Relaxed structures from a DFT study of the reaction MoF6 → MoF5* + F* (dissociative adsorption) on bare Co(0001)

They can include metastable forms and reference structures, such as a clean host or a free molecule. Learned potentials proposed many of the starting structures, and made any amorphous part.

A slab (Co64F6Mo, net moment 113.9 μB), relaxed in r2SCAN+rVV10 with the first 32 atoms held:
71
Lattice="9.8533 0 0 -4.9267 8.5332 0 0 0 22.5" pbc="T T F"
Co 0 1.422 6
Co 2.463 1.422 6
Co 4.927 1.422 6
Co 7.39 1.422 6
Co -1.232 3.555 6
Co 1.232 3.555 6
Co 3.695 3.555 6
Co 6.158 3.555 6
Co -2.463 5.689 6
Co 0 5.689 6
Co 2.463 5.689 6
Co 4.927 5.689 6
Co -3.695 7.822 6
Co -1.232 7.822 6
Co 1.232 7.822 6
Co 3.695 7.822 6
Co 1.232 0.711 8.001
Co 3.695 0.711 8.001
Co 6.158 0.711 8.001
Co 8.622 0.711 8.001
Co 0 2.844 8.001
Co 2.463 2.844 8.001
Co 4.927 2.844 8.001
Co 7.39 2.844 8.001
Co -1.232 4.978 8.001
Co 1.232 4.978 8.001
Co 3.695 4.978 8.001
Co 6.158 4.978 8.001
Co -2.463 7.111 8.001
Co 0 7.111 8.001
Co 2.463 7.111 8.001
Co 4.927 7.111 8.001
Co 7.384 1.429 10.045
Co -1.241 3.557 10.045
Co 1.225 3.559 10.048
Co 3.689 3.559 10.05
Co 6.155 3.557 10.046
Co -0.007 5.692 10.049
Co 4.921 5.692 10.05
Co 1.226 7.826 10.049
Co 3.689 7.826 10.048
Co 0.008 1.417 10.068
Co 2.458 1.411 10.108
Co 4.907 1.418 10.067
Co -2.47 5.707 10.067
Co 2.458 5.692 10.057
Co -3.688 7.833 10.108
Co -1.25 7.833 10.11
Co 6.17 0.716 11.962
Co 8.6 0.714 11.962
Co 7.384 2.848 11.976
Co -0.014 2.862 11.962
Co 2.459 2.877 11.968
Co 4.93 2.861 11.964
Co -1.23 4.966 11.962
Co 1.23 4.982 11.974
Co 3.687 4.982 11.976
Co 6.146 4.967 11.964
Co 0.022 7.098 11.967
Co 2.459 7.11 11.974
Co 4.896 7.099 11.968
Co 1.192 0.734 12.079
Co 3.722 0.733 12.077
Co -2.469 7.077 12.077
F 3.758 0.698 14.104
F 1.116 0.778 14.091
F -2.421 7.065 14.104
Mo 2.425 0.023 15.391
F 2.539 1.666 16.19
F -3.867 7.636 16.191
F -1.226 7.821 16.524

A slab (Co64F6Mo, net moment 113.9 μB), relaxed in r2SCAN+rVV10 with the first 32 atoms held:
71
Lattice="9.8533 0 0 -4.9267 8.5332 0 0 0 22.5" pbc="T T F"
Co 0 1.422 6
Co 2.463 1.422 6
Co 4.927 1.422 6
Co 7.39 1.422 6
Co -1.232 3.555 6
Co 1.232 3.555 6
Co 3.695 3.555 6
Co 6.158 3.555 6
Co -2.463 5.689 6
Co 0 5.689 6
Co 2.463 5.689 6
Co 4.927 5.689 6
Co -3.695 7.822 6
Co -1.232 7.822 6
Co 1.232 7.822 6
Co 3.695 7.822 6
Co 1.232 0.711 8.001
Co 3.695 0.711 8.001
Co 6.158 0.711 8.001
Co 8.622 0.711 8.001
Co 0 2.844 8.001
Co 2.463 2.844 8.001
Co 4.927 2.844 8.001
Co 7.39 2.844 8.001
Co -1.232 4.978 8.001
Co 1.232 4.978 8.001
Co 3.695 4.978 8.001
Co 6.158 4.978 8.001
Co -2.463 7.111 8.001
Co 0 7.111 8.001
Co 2.463 7.111 8.001
Co 4.927 7.111 8.001
Co 7.384 1.427 10.041
Co -1.238 3.56 10.05
Co 1.23 3.559 10.045
Co 3.697 3.563 10.044
Co 6.153 3.559 10.042
Co -0.004 5.697 10.045
Co 2.457 5.693 10.05
Co 1.231 7.831 10.043
Co 0.002 1.422 10.059
Co 2.465 1.411 10.094
Co 4.91 1.42 10.074
Co -2.47 5.702 10.061
Co 4.922 5.71 10.076
Co -3.709 7.823 10.112
Co -1.248 7.84 10.095
Co 3.704 7.819 10.074
Co 6.16 0.716 11.97
Co 8.591 0.713 11.958
Co 1.214 0.759 12.027
Co 7.376 2.843 11.971
Co -0.012 2.865 11.958
Co 2.471 2.884 11.958
Co 4.925 2.853 11.972
Co -1.225 4.967 11.96
Co 1.232 4.984 11.965
Co 3.683 4.979 11.969
Co 6.139 4.958 11.96
Co -2.435 7.08 12.027
Co 0.033 7.108 11.957
Co 2.454 7.11 11.967
Co 3.709 0.726 12.095
Co 4.896 7.099 12.114
F 0.941 1.189 13.915
F -2.191 6.625 13.913
F 3.412 0.555 14.274
F 5.185 7.255 14.281
Mo -3.089 8.172 14.905
F 1.23 0.689 16.299
F -2.471 7.126 16.297

A slab (Co64F6Mo, net moment 113.9 μB), relaxed in r2SCAN+rVV10 with the first 32 atoms held:
71
Lattice="9.8533 0 0 -4.9267 8.5332 0 0 0 22.5" pbc="T T F"
Co 0 1.422 6
Co 2.463 1.422 6
Co 4.927 1.422 6
Co 7.39 1.422 6
Co -1.232 3.556 6
Co 1.232 3.556 6
Co 3.695 3.556 6
Co 6.158 3.556 6
Co -2.463 5.689 6
Co 0 5.689 6
Co 2.463 5.689 6
Co 4.927 5.689 6
Co -3.695 7.822 6
Co -1.232 7.822 6
Co 1.232 7.822 6
Co 3.695 7.822 6
Co 1.232 0.711 8.001
Co 3.695 0.711 8.001
Co 6.158 0.711 8.001
Co 8.622 0.711 8.001
Co 0 2.844 8.001
Co 2.463 2.844 8.001
Co 4.927 2.844 8.001
Co 7.39 2.844 8.001
Co -1.232 4.978 8.001
Co 1.232 4.978 8.001
Co 3.695 4.978 8.001
Co 6.158 4.978 8.001
Co -2.463 7.111 8.001
Co 0 7.111 8.001
Co 2.463 7.111 8.001
Co 4.927 7.111 8.001
Co -0.006 1.425 10.048
Co -1.238 3.559 10.049
Co 1.22 3.556 10.043
Co 6.157 3.556 10.044
Co 3.688 7.831 10.043
Co 2.469 1.418 10.07
Co 4.908 1.418 10.071
Co 7.382 1.425 10.05
Co 3.688 3.561 10.053
Co -2.47 5.706 10.071
Co -0.008 5.707 10.07
Co 2.458 5.691 10.053
Co 4.918 5.691 10.052
Co -3.689 7.818 10.069
Co 1.212 7.819 10.07
Co -1.24 7.825 10.157
Co 1.21 0.724 11.958
Co 6.169 0.724 11.96
Co 8.617 0.717 11.975
Co -0.007 2.846 11.976
Co 7.387 2.846 11.977
Co 2.45 2.865 11.964
Co 4.929 2.866 11.964
Co -1.237 4.961 11.96
Co 1.238 4.964 11.964
Co 3.689 4.98 11.976
Co 6.14 4.963 11.964
Co 2.478 7.111 11.963
Co 4.9 7.112 11.962
Co 3.69 0.756 12.084
Co -2.507 7.092 12.085
Co 0.032 7.092 12.082
F 3.73 0.757 14.117
F -2.583 7.047 14.1
F 0.056 7.124 14.115
Mo -1.278 7.798 15.401
F 2.286 0.186 16.203
F -1.161 6.156 16.199
F 4.925 0.002 16.531

A slab (Co64F6Mo, net moment 113.8 μB), relaxed in r2SCAN+rVV10 with the first 32 atoms held:
71
Lattice="9.8533 0 0 -4.9267 8.5332 0 0 0 22.5" pbc="T T F"
Co 0 1.422 6
Co 2.463 1.422 6
Co 4.927 1.422 6
Co 7.39 1.422 6
Co -1.232 3.555 6
Co 1.232 3.555 6
Co 3.695 3.555 6
Co 6.158 3.555 6
Co -2.463 5.689 6
Co 0 5.689 6
Co 2.463 5.689 6
Co 4.927 5.689 6
Co -3.695 7.822 6
Co -1.232 7.822 6
Co 1.232 7.822 6
Co 3.695 7.822 6
Co 1.232 0.711 8.001
Co 3.695 0.711 8.001
Co 6.158 0.711 8.001
Co 8.622 0.711 8.001
Co 0 2.844 8.001
Co 2.463 2.844 8.001
Co 4.927 2.844 8.001
Co 7.39 2.844 8.001
Co -1.232 4.978 8.001
Co 1.232 4.978 8.001
Co 3.695 4.978 8.001
Co 6.158 4.978 8.001
Co -2.463 7.111 8.001
Co 0 7.111 8.001
Co 2.463 7.111 8.001
Co 4.927 7.111 8.001
Co 7.391 1.423 10.036
Co 1.241 3.561 10.045
Co 3.705 3.559 10.036
Co 6.15 3.555 10.031
Co 4.918 5.709 10.026
Co 1.243 7.838 9.978
Co -0.006 1.426 10.074
Co 2.456 1.413 10.057
Co 4.897 1.417 10.086
Co -1.249 3.565 10.052
Co -0.002 5.64 10.089
Co -2.449 5.707 10.067
Co 2.437 5.675 10.07
Co -3.704 7.818 10.12
Co 3.694 7.823 10.096
Co -1.275 7.852 10.071
Co 0 7.116 11.842
Co 6.171 0.7 11.947
Co 2.471 2.835 11.948
Co 7.372 2.807 11.946
Co 0.034 2.898 11.933
Co 6.12 4.973 11.928
Co 2.419 7.111 11.933
Co 4.923 2.858 11.97
Co 3.706 4.986 11.951
Co 8.621 0.728 12.063
Co 1.242 0.765 12.052
Co -1.279 4.914 12.089
Co -2.483 7.074 12.065
Co 4.89 7.106 12.073
Co 3.74 0.721 12.172
Co 1.27 5.013 12.198
F 0.017 0.014 13.49
F 4.444 0.181 14.008
F 1.191 5.842 14.044
F -1.234 4.749 14.126
Mo -0.71 6.653 14.089
F -2.617 7.144 14.1
F -0.419 6.862 15.913

A slab (Co64F6Mo, net moment 114.3 μB), relaxed in r2SCAN+rVV10 with the first 32 atoms held:
71
Lattice="9.8533 0 0 -4.9267 8.5332 0 0 0 22.5" pbc="T T F"
Co 0 1.422 6
Co 2.463 1.422 6
Co 4.927 1.422 6
Co 7.39 1.422 6
Co -1.232 3.555 6
Co 1.232 3.555 6
Co 3.695 3.555 6
Co 6.158 3.555 6
Co -2.463 5.689 6
Co 0 5.689 6
Co 2.463 5.689 6
Co 4.927 5.689 6
Co -3.695 7.822 6
Co -1.232 7.822 6
Co 1.232 7.822 6
Co 3.695 7.822 6
Co 1.232 0.711 8.001
Co 3.695 0.711 8.001
Co 6.158 0.711 8.001
Co 8.622 0.711 8.001
Co 0 2.844 8.001
Co 2.463 2.844 8.001
Co 4.927 2.844 8.001
Co 7.39 2.844 8.001
Co -1.232 4.978 8.001
Co 1.232 4.978 8.001
Co 3.695 4.978 8.001
Co 6.158 4.978 8.001
Co -2.463 7.111 8.001
Co 0 7.111 8.001
Co 2.463 7.111 8.001
Co 4.927 7.111 8.001
Co 7.398 1.418 10.018
Co 1.233 3.561 10.029
Co 3.699 3.554 10.031
Co -2.462 5.651 10.031
Co 2.459 5.685 10.028
Co -1.2 7.84 10.032
Co -0.004 1.435 10.082
Co 2.444 1.406 10.091
Co 4.914 1.428 10.052
Co -1.233 3.569 10.065
Co 6.147 3.563 10.052
Co -0.031 5.706 10.109
Co 4.931 5.714 10.091
Co 1.22 7.817 10.064
Co 3.682 7.821 10.082
Co -3.764 7.862 10.083
Co -2.446 7.1 11.796
Co 6.18 0.73 11.942
Co 7.384 2.817 11.943
Co 0.025 2.855 11.948
Co 2.469 7.085 11.946
Co 3.686 0.73 12.031
Co 8.65 0.697 12.013
Co 4.922 2.847 11.964
Co 2.458 2.871 11.952
Co 1.238 4.975 11.954
Co 3.669 4.97 11.952
Co 6.137 4.976 12.028
Co -1.225 4.934 12.104
Co 0.044 7.129 12.101
Co 1.301 0.721 12.266
Co 4.951 7.044 12.272
F 9.745 0.066 13.572
F 2.682 0.328 13.892
F 5.989 6.059 13.89
Mo -1.884 6.785 14.067
F -1.373 4.89 14.166
F 0.014 7.282 14.164
F -2.36 7.055 15.846

A slab (Co64F6Mo, net moment 114 μB), relaxed in r2SCAN+rVV10 with the first 32 atoms held:
71
Lattice="9.8533 0 0 -4.9267 8.5332 0 0 0 22.5" pbc="T T F"
Co 0 1.422 6
Co 2.463 1.422 6
Co 4.927 1.422 6
Co 7.39 1.422 6
Co -1.232 3.555 6
Co 1.232 3.555 6
Co 3.695 3.555 6
Co 6.158 3.555 6
Co -2.463 5.689 6
Co 0 5.689 6
Co 2.463 5.689 6
Co 4.927 5.689 6
Co -3.695 7.822 6
Co -1.232 7.822 6
Co 1.232 7.822 6
Co 3.695 7.822 6
Co 1.232 0.711 8.001
Co 3.695 0.711 8.001
Co 6.158 0.711 8.001
Co 8.622 0.711 8.001
Co 0 2.844 8.001
Co 2.463 2.844 8.001
Co 4.927 2.844 8.001
Co 7.39 2.844 8.001
Co -1.232 4.978 8.001
Co 1.232 4.978 8.001
Co 3.695 4.978 8.001
Co 6.158 4.978 8.001
Co -2.463 7.111 8.001
Co 0 7.111 8.001
Co 2.463 7.111 8.001
Co 4.927 7.111 8.001
Co 7.383 1.427 10.022
Co 1.235 3.546 10.045
Co 3.678 3.546 10.046
Co -2.47 5.644 10.044
Co 2.457 5.688 10.033
Co -3.738 7.853 10.034
Co -1.204 7.852 10.035
Co 0.01 1.415 10.082
Co 2.457 1.398 10.139
Co 4.902 1.415 10.083
Co -1.23 3.563 10.065
Co 6.142 3.563 10.066
Co -0.027 5.694 10.089
Co 4.941 5.693 10.091
Co 1.227 7.819 10.054
Co 3.684 7.818 10.052
Co -2.472 7.094 11.778
Co 1.242 4.98 11.946
Co 3.674 4.98 11.948
Co 6.175 0.729 11.953
Co 8.593 0.729 11.951
Co -0.013 2.843 11.951
Co 4.929 2.844 11.954
Co 7.384 2.842 11.952
Co 2.458 2.88 12.025
Co 0.029 7.124 12.039
Co 2.457 7.111 11.957
Co 4.885 7.124 12.037
Co -1.202 4.952 12.113
Co 6.118 4.953 12.118
Co 1.172 0.699 12.206
Co 3.745 0.698 12.205
F 2.46 1.557 13.526
F -4.058 7.785 13.826
F -0.86 7.78 13.833
Mo -2.459 6.417 14.068
F -1.074 5.026 14.175
F 6.001 5.035 14.178
F -2.473 6.983 15.843

A slab (Co64F6Mo, net moment 114.7 μB), relaxed in r2SCAN+rVV10 with the first 32 atoms held:
71
Lattice="9.8533 0 0 -4.9267 8.5332 0 0 0 22.5" pbc="T T F"
Co 0 1.422 6
Co 2.463 1.422 6
Co 4.927 1.422 6
Co 7.39 1.422 6
Co -1.232 3.556 6
Co 1.232 3.556 6
Co 3.695 3.556 6
Co 6.158 3.556 6
Co -2.463 5.689 6
Co 0 5.689 6
Co 2.463 5.689 6
Co 4.927 5.689 6
Co -3.695 7.822 6
Co -1.232 7.822 6
Co 1.232 7.822 6
Co 3.695 7.822 6
Co 1.232 0.711 8.001
Co 3.695 0.711 8.001
Co 6.158 0.711 8.001
Co 8.622 0.711 8.001
Co 0 2.844 8.001
Co 2.463 2.844 8.001
Co 4.927 2.844 8.001
Co 7.39 2.844 8.001
Co -1.232 4.978 8.001
Co 1.232 4.978 8.001
Co 3.695 4.978 8.001
Co 6.158 4.978 8.001
Co -2.463 7.111 8.001
Co 0 7.111 8.001
Co 2.463 7.111 8.001
Co 4.927 7.111 8.001
Co 4.907 1.419 10.043
Co -1.238 3.56 10.036
Co 1.224 3.558 10.032
Co 6.151 3.555 10.037
Co 4.899 5.671 10.048
Co -0.003 1.406 10.085
Co 2.451 1.413 10.081
Co 7.393 1.424 10.056
Co 3.684 3.573 10.061
Co -2.475 5.712 10.053
Co -0.008 5.701 10.052
Co 2.48 5.697 10.091
Co -3.683 7.849 10.071
Co -1.234 7.829 10.085
Co 1.224 7.815 10.074
Co 3.671 7.839 10.077
Co 6.156 0.749 11.94
Co 1.22 4.966 11.949
Co 4.958 7.083 11.93
Co 3.698 0.766 12.038
Co 4.92 2.848 11.951
Co 0.006 2.864 11.953
Co 2.457 2.855 11.953
Co 7.374 2.875 11.953
Co -1.24 4.947 11.951
Co 6.171 4.973 11.953
Co 0.018 7.077 12.023
Co 1.209 0.74 12.089
Co 8.585 0.762 12.059
Co 3.702 4.962 12.117
Co -2.501 7.065 12.054
Co 2.41 7.111 12.051
F -1.211 7.818 13.423
F 1.066 0.203 14.022
F 8.579 0.668 14.125
F 4.078 5.379 14.055
F 2.483 7.158 14.119
Mo 4.429 7.403 14.09
F 5.644 6.723 15.301
